Relaxed structures: P63/mmc Ti2AlC(0001) on I4/mmm ZrAl3(001)

12 cells of Ti2AlC(0001) on 6 of ZrAl3(001), with [11-20] along [2-10]; the film is strained by +2.9% and −3.9% in the plane and +0.5% along its normal. The learned potential PET-MAD placed the film on the substrate, for up to three pairs of terminations. DFT then relaxed up to 6 Å on each side of the interface, with the rest of the substrate held and the rest of the film rigid, and the same atoms of each slab alone.

The interface (96 Al, 24 C, 48 Ti and 24 Zr atoms), relaxed in r2SCAN+rVV10:
192
Lattice="3.994 7.988 0 -7.988 7.988 0 0 0 43.2" pbc="T T F"
Al -2 5.992 7.271
Al 1.994 5.992 7.271
Al -5.994 9.986 7.271
Al -2 9.986 7.271
Al 1.994 9.986 7.271
Al -2 13.98 7.271
Zr -0.002 3.992 7.444
Zr -3.996 7.986 7.444
Zr -0.001 7.986 7.444
Zr 3.993 7.986 7.444
Zr -3.995 11.98 7.444
Zr -0.001 11.98 7.444
Al 0 1.996 9.398
Al -1.996 3.995 9.398
Al 1.998 3.995 9.398
Al -3.994 5.99 9.398
Al 0 5.99 9.398
Al -5.99 7.989 9.398
Al -1.996 7.989 9.398
Al 1.998 7.989 9.398
Al -3.994 9.984 9.398
Al 0 9.984 9.398
Al -1.996 11.983 9.398
Al -3.994 13.978 9.398
Zr -3.99 3.992 11.415
Zr 0.004 3.992 11.415
Zr -7.984 7.986 11.415
Zr -3.99 7.986 11.415
Zr 0.004 7.986 11.415
Zr -3.99 11.98 11.415
Al -1.994 1.995 11.584
Al -5.988 5.989 11.584
Al -1.994 5.989 11.584
Al 2 5.989 11.584
Al -5.988 9.983 11.584
Al -1.994 9.983 11.584
Al 0 1.997 13.674
Al -1.997 3.994 13.674
Al 1.997 3.994 13.674
Al -3.994 5.991 13.674
Al 0 5.991 13.674
Al -5.991 7.988 13.674
Al -1.997 7.988 13.674
Al 1.997 7.988 13.674
Al -3.994 9.985 13.674
Al 0 9.985 13.674
Al -1.997 11.982 13.674
Al -3.994 13.979 13.674
Al 0 0 15.815
Al -3.994 3.994 15.815
Al 0 3.994 15.815
Al -3.994 7.988 15.815
Al 0 7.988 15.815
Al -3.994 11.982 15.815
Zr -1.997 1.997 15.927
Zr -5.991 5.991 15.927
Zr -1.997 5.991 15.927
Zr 1.997 5.991 15.927
Zr -5.991 9.985 15.927
Zr -1.997 9.985 15.927
Al 0 1.995 17.927
Al 1.989 3.999 17.939
Al 2.005 7.977 17.944
Al -4.018 9.978 17.943
Al 0.028 9.991 17.943
Al -1.99 11.974 17.949
Al -1.997 4.011 17.959
Al -3.99 5.988 17.981
Al -0.009 5.995 17.959
Al -5.987 7.965 17.963
Al -1.999 7.998 17.954
Al -3.984 13.969 17.962
Zr -1.991 9.997 19.931
Zr -1.92 1.99 19.959
Zr 1.994 5.976 19.978
Zr -2.009 6.064 20.027
Zr -6.067 9.988 19.956
Zr -1.97 13.892 20.033
Al -0.028 4.049 20.091
Al 0.033 8.017 20.076
Al -4.022 11.949 20.073
Al -3.968 15.901 20.106
Al -3.929 3.973 20.166
Al -4.041 8.007 20.153
Al 0 1.946 22.153
Al -1.83 4.076 22.247
Al 1.711 4.066 22.216
Al -6.146 7.873 22.235
Al 2.265 7.862 22.21
Al 0.372 9.892 22.169
Al -4.359 10.014 22.153
Al -3.917 13.73 22.247
Al -3.944 6.055 22.304
Al -0.082 6.271 22.261
Al -2.065 8.492 22.27
Al -1.9 11.54 22.282
Ti -6.421 10.047 24.447
Ti -1.561 2.049 24.454
Ti -0.152 4.657 24.519
Ti -3.85 15.434 24.52
Ti -3.206 4.679 24.598
Ti -1.83 7.304 24.592
Ti -4.782 7.429 24.592
Ti 1.094 7.397 24.586
Ti -3.423 10.056 24.62
Ti -0.582 10.051 24.625
Ti -5.119 12.728 24.578
Ti -2.179 12.801 24.589
C -0.046 2.917 25.644
C -4.711 5.645 25.744
C -1.714 5.558 25.702
C 1.282 5.604 25.677
C -6.365 8.308 25.688
C -3.352 8.279 25.746
C -0.414 8.262 25.736
C 2.589 8.292 25.685
C 0.927 10.915 25.715
C -5.019 10.95 25.692
C -3.713 13.658 25.731
C -2.051 10.989 25.775
Ti 0.067 1.198 26.815
Ti -1.585 3.807 26.84
Ti 1.402 3.827 26.827
Ti -3.249 6.501 26.886
Ti -0.263 6.47 26.866
Ti 2.719 6.526 26.851
Ti -6.258 6.553 26.87
Ti -4.925 9.196 26.861
Ti -1.926 9.167 26.907
Ti 1.063 9.167 26.861
Ti -3.598 11.864 26.881
Ti -0.599 11.854 26.897
Al -1.433 2.099 29.136
Al -3.098 4.761 29.136
Al -0.102 4.761 29.136
Al -4.762 7.424 29.136
Al -1.766 7.424 29.136
Al 1.229 7.424 29.136
Al -6.426 10.086 29.136
Al -3.43 10.087 29.136
Al -0.435 10.086 29.136
Al -5.095 12.749 29.136
Al -2.099 12.749 29.136
Al -3.763 15.412 29.136
Ti 0.104 1.201 31.393
Ti -1.56 3.863 31.393
Ti 1.435 3.863 31.393
Ti -6.22 6.526 31.393
Ti -3.224 6.526 31.393
Ti -0.229 6.526 31.393
Ti 2.767 6.526 31.393
Ti -4.888 9.189 31.393
Ti -1.893 9.189 31.393
Ti 1.103 9.189 31.393
Ti -3.557 11.851 31.393
Ti -0.561 11.851 31.393
C -0.016 2.97 32.545
C -4.675 5.633 32.545
C -1.68 5.633 32.545
C 1.316 5.633 32.545
C -6.339 8.296 32.545
C -3.344 8.296 32.545
C -0.348 8.296 32.545
C 2.647 8.296 32.545
C -5.008 10.958 32.545
C -2.013 10.958 32.545
C 0.983 10.958 32.545
C -3.677 13.621 32.545
Ti -1.467 2.079 33.707
Ti -3.132 4.741 33.707
Ti -0.136 4.741 33.707
Ti -4.796 7.404 33.707
Ti -1.8 7.404 33.707
Ti 1.195 7.404 33.707
Ti -6.46 10.066 33.707
Ti -3.464 10.066 33.707
Ti -0.469 10.067 33.707
Ti -5.129 12.729 33.707
Ti -2.133 12.729 33.707
Ti -3.797 15.392 33.707
Al 0.058 1.179 35.949
Al -1.606 3.842 35.949
Al 1.39 3.842 35.949
Al -6.265 6.505 35.949
Al -3.27 6.505 35.949
Al -0.274 6.505 35.949
Al 2.721 6.505 35.949
Al -4.934 9.167 35.949
Al -1.939 9.167 35.949
Al 1.057 9.167 35.949
Al -3.603 11.83 35.949
Al -0.607 11.83 35.949

The strained slab of P63/mmc Ti2AlC(0001) alone (24 Al, 24 C and 48 Ti atoms), relaxed in r2SCAN+rVV10:
96
Lattice="3.994 7.988 0 -7.988 7.988 0 0 0 25.6" pbc="T T F"
Ti -1.527 2.035 7.114
Ti -3.19 4.697 7.114
Ti -0.195 4.697 7.114
Ti -4.855 7.36 7.114
Ti -1.859 7.36 7.114
Ti 1.136 7.36 7.114
Ti -6.519 10.023 7.114
Ti -3.523 10.023 7.114
Ti -0.528 10.023 7.114
Ti -5.188 12.685 7.114
Ti -2.192 12.686 7.114
Ti -3.856 15.348 7.114
C -0.074 2.93 8.24
C -4.734 5.592 8.24
C -1.738 5.592 8.24
C 1.257 5.592 8.24
C -6.398 8.255 8.24
C -3.403 8.255 8.24
C -0.407 8.255 8.24
C 2.588 8.255 8.24
C -5.067 10.917 8.24
C -2.071 10.917 8.24
C 0.924 10.917 8.24
C -3.735 13.58 8.24
Ti 0.046 1.158 9.414
Ti -1.618 3.821 9.414
Ti 1.378 3.821 9.414
Ti -6.277 6.483 9.415
Ti -3.282 6.484 9.414
Ti -0.286 6.484 9.414
Ti 2.709 6.484 9.414
Ti -4.946 9.146 9.414
Ti -1.951 9.146 9.415
Ti 1.045 9.146 9.415
Ti -3.615 11.809 9.414
Ti -0.619 11.809 9.414
Al -1.457 2.074 11.681
Al -3.121 4.737 11.681
Al -0.126 4.737 11.681
Al -4.785 7.399 11.681
Al -1.79 7.399 11.681
Al 1.206 7.399 11.681
Al -6.449 10.062 11.681
Al -3.454 10.062 11.681
Al -0.458 10.062 11.681
Al -5.118 12.725 11.681
Al -2.122 12.725 11.681
Al -3.787 15.387 11.681
Ti 0.081 1.176 13.938
Ti -1.583 3.839 13.938
Ti 1.412 3.839 13.938
Ti -6.243 6.502 13.938
Ti -3.248 6.502 13.938
Ti -0.252 6.502 13.938
Ti 2.743 6.502 13.938
Ti -4.912 9.164 13.938
Ti -1.916 9.164 13.938
Ti 1.079 9.164 13.938
Ti -3.58 11.827 13.938
Ti -0.585 11.827 13.938
C -0.039 2.946 15.09
C -4.699 5.609 15.09
C -1.703 5.609 15.09
C 1.292 5.609 15.09
C -6.363 8.271 15.09
C -3.367 8.271 15.09
C -0.372 8.271 15.09
C 2.624 8.271 15.09
C -5.032 10.934 15.09
C -2.036 10.934 15.09
C 0.96 10.934 15.09
C -3.7 13.597 15.09
Ti -1.491 2.054 16.252
Ti -3.155 4.717 16.252
Ti -0.159 4.717 16.252
Ti -4.819 7.379 16.252
Ti -1.824 7.379 16.252
Ti 1.172 7.379 16.252
Ti -6.483 10.042 16.252
Ti -3.488 10.042 16.252
Ti -0.492 10.042 16.252
Ti -5.152 12.705 16.252
Ti -2.156 12.705 16.252
Ti -3.821 15.367 16.252
Al 0.035 1.155 18.494
Al -1.629 3.818 18.494
Al 1.366 3.818 18.494
Al -6.289 6.48 18.494
Al -3.293 6.48 18.494
Al -0.298 6.48 18.494
Al 2.698 6.48 18.494
Al -4.957 9.143 18.494
Al -1.962 9.143 18.494
Al 1.033 9.143 18.494
Al -3.626 11.806 18.494
Al -0.631 11.806 18.494

The interface (96 Al, 24 C, 48 Ti and 24 Zr atoms), relaxed in r2SCAN+rVV10:
192
Lattice="3.994 7.988 0 -7.988 7.988 0 0 0 43.2" pbc="T T F"
Al -0.006 1.996 7.228
Al -2 3.993 7.229
Al 1.994 3.993 7.229
Al -4 5.99 7.228
Al -0.006 5.99 7.228
Al -5.994 7.987 7.229
Al -2 7.987 7.229
Al 1.994 7.987 7.229
Al -4 9.984 7.228
Al -0.006 9.984 7.228
Al -2 11.981 7.229
Al -4 13.978 7.228
Al -0.005 3.994 9.333
Al -3.999 7.988 9.333
Al -0.005 7.988 9.333
Al 3.989 7.988 9.333
Al -3.999 11.982 9.333
Al -0.005 11.982 9.333
Zr -2.001 5.99 9.428
Zr 1.993 5.99 9.428
Zr -5.995 9.984 9.428
Zr -2.001 9.984 9.428
Zr 1.993 9.984 9.428
Zr -2.001 13.978 9.428
Al -0.003 1.997 11.463
Al -2.001 3.994 11.462
Al 1.994 3.994 11.462
Al -3.997 5.99 11.463
Al -0.004 5.991 11.463
Al -5.995 7.988 11.462
Al -2.001 7.988 11.462
Al 1.993 7.988 11.462
Al -3.998 9.985 11.463
Al -0.004 9.985 11.463
Al -2.001 11.982 11.462
Al -3.998 13.978 11.463
Zr -1.997 1.997 13.481
Zr -5.991 5.991 13.481
Zr -1.997 5.991 13.481
Zr 1.997 5.991 13.481
Zr -5.991 9.985 13.481
Zr -1.997 9.985 13.481
Al 0 0 13.593
Al -3.994 3.994 13.593
Al 0 3.994 13.593
Al -3.994 7.988 13.593
Al 0 7.988 13.593
Al -3.994 11.982 13.593
Al 0 1.997 15.734
Al -1.997 3.994 15.734
Al 1.997 3.994 15.734
Al -3.994 5.991 15.734
Al 0 5.991 15.734
Al -5.991 7.988 15.734
Al -1.997 7.988 15.734
Al 1.997 7.988 15.734
Al -3.994 9.985 15.734
Al 0 9.985 15.734
Al -1.997 11.982 15.734
Al -3.994 13.979 15.734
Al -5.985 5.984 17.836
Al -5.99 9.988 17.837
Al -2 5.983 17.858
Al 1.998 5.991 17.858
Al -1.996 9.979 17.853
Al 1.998 9.979 17.865
Zr -0.002 3.988 17.979
Zr -7.979 7.992 17.983
Zr -3.997 7.984 17.987
Zr -0.004 7.984 17.995
Zr -3.989 11.978 17.976
Zr 0.003 11.972 17.983
Al -2 3.982 20.027
Al 1.991 3.99 20.014
Al -4.001 5.962 20.028
Al -0.024 5.984 20
Al -5.988 7.99 19.995
Al -2.025 7.975 20.035
Al 2.027 8 20.032
Al -4.013 10.004 20.015
Al 0.016 9.96 20.038
Al -1.979 11.963 20.018
Al -3.958 13.965 19.993
Al 0.011 2.01 20.057
Zr -0.033 4.099 22.049
Al 2.046 6.021 21.98
Zr -7.883 7.919 22.032
Zr -0.009 7.93 22.038
Zr -4.083 8.017 21.994
Zr -3.969 12.015 22.01
Al -2.047 9.915 22.108
Zr 0.026 11.879 22.073
Al -1.896 1.906 22.198
Al -5.912 5.963 22.205
Al -2.125 6.047 22.165
Al -6.023 10.024 22.242
Ti 0.436 2.821 24.64
Ti -1.165 5.533 24.646
Ti 1.768 5.512 24.625
Ti -4.177 5.605 24.595
Ti -5.889 8.179 24.557
Ti -2.816 8.198 24.632
Ti -4.539 10.814 24.62
Ti -1.537 10.899 24.64
Ti -3.27 13.556 24.601
Ti -2.552 2.913 24.673
Ti 3.062 8.203 24.696
Ti 0.125 8.245 24.776
C -5.758 6.43 25.743
C -1.079 3.774 25.807
C -2.732 6.44 25.782
C 0.255 6.436 25.813
C 3.212 6.424 25.796
C -7.424 9.066 25.798
C -4.409 9.068 25.76
C -1.421 9.126 25.82
C 1.567 9.126 25.85
C -6.088 11.733 25.763
C -3.101 11.766 25.762
C -0.094 11.797 25.799
Ti -2.635 4.679 26.949
Ti -7.29 7.313 26.936
Ti -4.303 7.328 26.926
Ti -5.957 9.962 26.92
Ti -2.976 9.991 26.934
Ti -4.637 12.633 26.928
Ti -1.646 12.669 26.917
Ti -0.96 2.01 26.973
Ti 0.372 4.65 26.952
Ti -1.308 7.328 26.97
Ti 1.695 7.316 26.982
Ti 0.017 10.033 26.981
Al -2.472 2.916 29.222
Al 0.523 2.916 29.222
Al -4.136 5.579 29.222
Al -1.141 5.579 29.222
Al 1.855 5.579 29.222
Al -5.8 8.241 29.222
Al -2.805 8.241 29.222
Al 0.191 8.241 29.222
Al 3.186 8.241 29.222
Al -4.469 10.904 29.222
Al -1.474 10.904 29.222
Al -3.138 13.567 29.222
Ti -0.934 2.018 31.479
Ti -2.599 4.681 31.479
Ti 0.397 4.681 31.479
Ti -7.258 7.344 31.479
Ti -4.263 7.344 31.479
Ti -1.267 7.344 31.479
Ti 1.728 7.344 31.479
Ti -5.927 10.006 31.479
Ti -2.931 10.006 31.479
Ti 0.064 10.006 31.479
Ti -4.596 12.669 31.479
Ti -1.6 12.669 31.479
C -1.054 3.788 32.631
C -5.714 6.451 32.631
C -2.718 6.451 32.631
C 0.277 6.451 32.631
C -7.378 9.113 32.631
C -4.383 9.113 32.631
C -1.387 9.113 32.631
C 1.608 9.113 32.631
C -6.047 11.776 32.631
C -3.051 11.776 32.631
C -0.056 11.776 32.631
C -4.715 14.438 32.631
Ti -2.506 2.896 33.792
Ti 0.49 2.896 33.792
Ti -4.17 5.559 33.792
Ti -1.175 5.559 33.792
Ti 1.821 5.559 33.792
Ti -5.834 8.221 33.792
Ti -2.839 8.221 33.792
Ti 0.157 8.221 33.792
Ti 3.152 8.221 33.792
Ti -4.503 10.884 33.792
Ti -1.507 10.884 33.792
Ti -3.172 13.547 33.792
Al -0.98 1.997 36.034
Al -2.644 4.66 36.034
Al 0.351 4.66 36.034
Al -7.304 7.322 36.034
Al -4.309 7.322 36.034
Al -1.313 7.322 36.034
Al 1.682 7.322 36.034
Al -5.973 9.985 36.034
Al -2.977 9.985 36.034
Al 0.018 9.985 36.034
Al -4.641 12.648 36.034
Al -1.646 12.648 36.034

The interface (96 Al, 24 C, 48 Ti and 24 Zr atoms), relaxed in r2SCAN+rVV10:
192
Lattice="3.994 7.988 0 -7.988 7.988 0 0 0 43.2" pbc="T T F"
Al -0.006 1.996 7.346
Al -2 3.993 7.347
Al 1.994 3.993 7.347
Al -4 5.99 7.346
Al -0.006 5.99 7.346
Al -5.994 7.987 7.347
Al -2 7.987 7.347
Al 1.994 7.987 7.347
Al -4 9.984 7.346
Al -0.006 9.984 7.346
Al -2 11.981 7.347
Al -4 13.978 7.346
Al -0.005 3.994 9.451
Zr -2.001 5.99 9.546
Zr 1.993 5.99 9.546
Al -3.999 7.988 9.451
Al -0.005 7.988 9.451
Al 3.989 7.988 9.451
Zr -5.995 9.984 9.546
Zr -2.001 9.984 9.546
Zr 1.993 9.984 9.546
Al -3.999 11.982 9.451
Al -0.005 11.982 9.451
Zr -2.001 13.978 9.546
Al -0.003 1.997 11.581
Al -2.001 3.994 11.58
Al 1.994 3.994 11.58
Al -3.997 5.99 11.581
Al -0.004 5.991 11.581
Al -5.995 7.988 11.58
Al -2.001 7.988 11.58
Al 1.993 7.988 11.58
Al -3.998 9.985 11.581
Al -0.004 9.985 11.581
Al -2.001 11.982 11.58
Al -3.998 13.978 11.581
Zr -1.997 1.997 13.599
Zr -5.991 5.991 13.599
Zr -1.997 5.991 13.599
Zr 1.997 5.991 13.599
Zr -5.991 9.985 13.599
Zr -1.997 9.985 13.599
Al 0 0 13.711
Al -3.994 3.994 13.711
Al 0 3.994 13.711
Al -3.994 7.988 13.711
Al 0 7.988 13.711
Al -3.994 11.982 13.711
Al 0 1.997 15.852
Al -1.997 3.994 15.852
Al 1.997 3.994 15.852
Al -3.994 5.991 15.852
Al 0 5.991 15.852
Al -5.991 7.988 15.852
Al -1.997 7.988 15.852
Al 1.997 7.988 15.852
Al -3.994 9.985 15.852
Al 0 9.985 15.852
Al -1.997 11.982 15.852
Al -3.994 13.979 15.852
Al -5.99 5.994 17.973
Al -2 5.992 17.974
Al 1.995 5.991 17.99
Al -5.994 9.991 17.978
Al -1.999 9.986 17.968
Al 1.996 9.981 17.976
Zr -0.001 0.001 18.105
Zr -3.991 3.994 18.103
Zr -0.003 3.995 18.109
Zr -3.999 7.991 18.099
Zr 0.001 7.981 18.099
Zr -3.997 11.991 18.102
Al -1.999 3.982 20.133
Al 1.985 3.989 20.145
Al -3.994 5.995 20.116
Al -0.01 5.984 20.14
Al -5.992 8.005 20.124
Al -2.01 7.992 20.113
Al 2.001 7.996 20.135
Al -3.994 10.018 20.12
Al -0.007 9.958 20.117
Al -1.988 11.984 20.119
Al -3.991 13.985 20.137
Al -0.001 1.999 20.154
Zr -4.018 8.06 22.117
Zr 0.022 11.92 22.122
Zr -0.062 3.995 22.22
Al 1.991 5.987 22.153
Zr -7.935 7.987 22.192
Zr -0.042 7.969 22.155
Al -1.997 9.996 22.25
Zr -3.961 12.009 22.174
Al -5.915 5.987 22.264
Al -2.076 6.001 22.271
Al 1.999 9.931 22.287
Al -6.005 10.047 22.299
Al -2.248 8.093 24.335
Al -0.067 1.933 24.427
Al -2.147 3.961 24.408
Al -4 6.032 24.364
Al -0.437 6.099 24.398
Al 2.054 7.441 24.449
Al -5.854 8.07 24.364
Al 0.138 9.694 24.421
Al -4.101 10.242 24.419
Al -1.735 11.929 24.374
Al -3.557 13.961 24.383
Al 1.927 4.484 24.482
Ti -4.146 8.522 26.643
Ti -0.803 3.279 26.73
Ti -5.564 5.91 26.657
Ti -2.432 5.929 26.664
Ti -7.2 8.54 26.719
Ti -1.108 8.562 26.727
Ti -2.86 11.213 26.736
Ti 0.149 11.294 26.653
Ti 0.598 5.905 26.805
Ti 1.825 8.662 26.795
Ti -5.808 11.152 26.804
Ti -4.589 13.893 26.8
C -3.951 5.045 27.813
C -5.621 7.661 27.846
C -2.594 7.675 27.849
C -1.282 10.354 27.837
C 0.709 2.327 27.903
C -2.285 2.42 27.877
C -0.924 5.034 27.879
C 0.404 7.698 27.899
C 3.355 7.683 27.904
C -4.272 10.291 27.902
C -2.982 12.993 27.861
C 2.05 4.964 27.974
Ti -2.413 4.161 29.005
Ti -4.068 6.783 28.979
Ti -1.064 6.795 29.03
Ti -5.727 9.4 29.031
Ti -2.725 9.429 29.007
Ti 0.252 9.49 29.028
Ti -1.403 12.124 28.992
Ti -3.071 14.765 29.025
Ti -0.742 1.467 29.051
Ti 0.581 4.101 29.066
Ti 1.924 6.799 29.082
Ti -4.384 12.081 29.062
Al -0.899 3.209 31.31
Al -5.559 5.872 31.31
Al -2.563 5.872 31.31
Al 0.432 5.872 31.31
Al -7.223 8.535 31.31
Al -4.227 8.535 31.31
Al -1.232 8.535 31.31
Al 1.764 8.535 31.31
Al -5.891 11.197 31.31
Al -2.896 11.197 31.31
Al 0.099 11.197 31.31
Al -4.56 13.86 31.31
Ti -0.766 1.443 33.575
Ti -2.43 4.106 33.575
Ti 0.565 4.106 33.575
Ti -4.094 6.768 33.575
Ti -1.099 6.768 33.575
Ti 1.897 6.768 33.575
Ti -5.758 9.431 33.575
Ti -2.763 9.431 33.575
Ti 0.232 9.431 33.575
Ti -4.427 12.094 33.575
Ti -1.432 12.094 33.575
Ti -3.096 14.756 33.575
C -2.308 2.336 34.728
C 0.688 2.336 34.728
C -3.972 4.999 34.728
C -0.977 4.999 34.728
C 2.019 4.999 34.728
C -5.636 7.662 34.728
C -2.641 7.662 34.728
C 0.355 7.662 34.728
C 3.35 7.662 34.728
C -4.305 10.324 34.728
C -1.309 10.324 34.728
C -2.974 12.987 34.728
Ti -0.859 3.227 35.887
Ti -5.519 5.889 35.887
Ti -2.523 5.889 35.887
Ti 0.472 5.889 35.887
Ti -7.183 8.552 35.887
Ti -4.188 8.552 35.887
Ti -1.192 8.552 35.887
Ti 1.803 8.552 35.887
Ti -5.852 11.215 35.887
Ti -2.856 11.215 35.887
Ti 0.139 11.215 35.887
Ti -4.52 13.877 35.887

The strained slab of P63/mmc Ti2AlC(0001) alone (24 Al, 24 C and 48 Ti atoms), relaxed in r2SCAN+rVV10:
96
Lattice="3.994 7.988 0 -7.988 7.988 0 0 0 25.6" pbc="T T F"
Al -0.689 1.5 7.098
Al -2.352 4.162 7.098
Al 0.643 4.163 7.098
Al -4.017 6.825 7.098
Al -1.021 6.826 7.098
Al 1.974 6.825 7.098
Al -5.681 9.488 7.098
Al -2.686 9.488 7.098
Al 0.31 9.488 7.098
Al -4.349 12.15 7.098
Al -1.354 12.15 7.098
Al -3.018 14.814 7.098
Ti -0.831 3.26 9.329
Ti -5.491 5.923 9.329
Ti -2.495 5.923 9.329
Ti 0.5 5.923 9.329
Ti -7.155 8.585 9.329
Ti -4.159 8.585 9.329
Ti -1.164 8.585 9.329
Ti 1.832 8.585 9.329
Ti -5.823 11.248 9.329
Ti -2.828 11.248 9.329
Ti 0.168 11.248 9.329
Ti -4.492 13.911 9.329
C -2.278 2.368 10.496
C 0.718 2.368 10.496
C -3.942 5.03 10.496
C -0.947 5.03 10.496
C 2.049 5.03 10.496
C -5.606 7.693 10.496
C -2.611 7.693 10.496
C 0.384 7.693 10.496
C 3.38 7.693 10.496
C -4.275 10.356 10.496
C -1.28 10.356 10.496
C -2.944 13.018 10.496
Ti -0.735 1.474 11.635
Ti -2.399 4.137 11.635
Ti 0.596 4.137 11.635
Ti -4.064 6.799 11.635
Ti -1.068 6.799 11.635
Ti 1.928 6.799 11.635
Ti -5.728 9.462 11.635
Ti -2.732 9.462 11.635
Ti 0.263 9.462 11.635
Ti -4.396 12.125 11.635
Ti -1.401 12.125 11.635
Ti -3.065 14.787 11.635
Al -0.885 3.232 13.918
Al -5.545 5.895 13.918
Al -2.55 5.895 13.918
Al 0.446 5.895 13.918
Al -7.209 8.558 13.918
Al -4.214 8.558 13.918
Al -1.218 8.558 13.918
Al 1.777 8.558 13.918
Al -5.878 11.22 13.918
Al -2.882 11.22 13.918
Al 0.113 11.22 13.918
Al -4.547 13.883 13.918
Ti -0.752 1.466 16.182
Ti -2.417 4.129 16.182
Ti 0.579 4.129 16.182
Ti -4.081 6.792 16.182
Ti -1.085 6.792 16.182
Ti 1.91 6.792 16.182
Ti -5.745 9.454 16.182
Ti -2.749 9.454 16.182
Ti 0.246 9.454 16.182
Ti -4.414 12.117 16.182
Ti -1.418 12.117 16.182
Ti -3.082 14.78 16.182
C -2.294 2.36 17.335
C 0.701 2.36 17.335
C -3.958 5.022 17.335
C -0.963 5.022 17.335
C 2.032 5.022 17.335
C -5.623 7.685 17.335
C -2.627 7.685 17.335
C 0.368 7.685 17.335
C 3.364 7.685 17.335
C -4.291 10.348 17.335
C -1.296 10.348 17.335
C -2.96 13.01 17.335
Ti -0.846 3.25 18.495
Ti -5.505 5.912 18.495
Ti -2.51 5.912 18.495
Ti 0.486 5.912 18.495
Ti -7.17 8.575 18.495
Ti -4.174 8.575 18.495
Ti -1.179 8.575 18.495
Ti 1.817 8.575 18.495
Ti -5.838 11.238 18.495
Ti -2.843 11.238 18.495
Ti 0.153 11.238 18.495
Ti -4.507 13.9 18.495
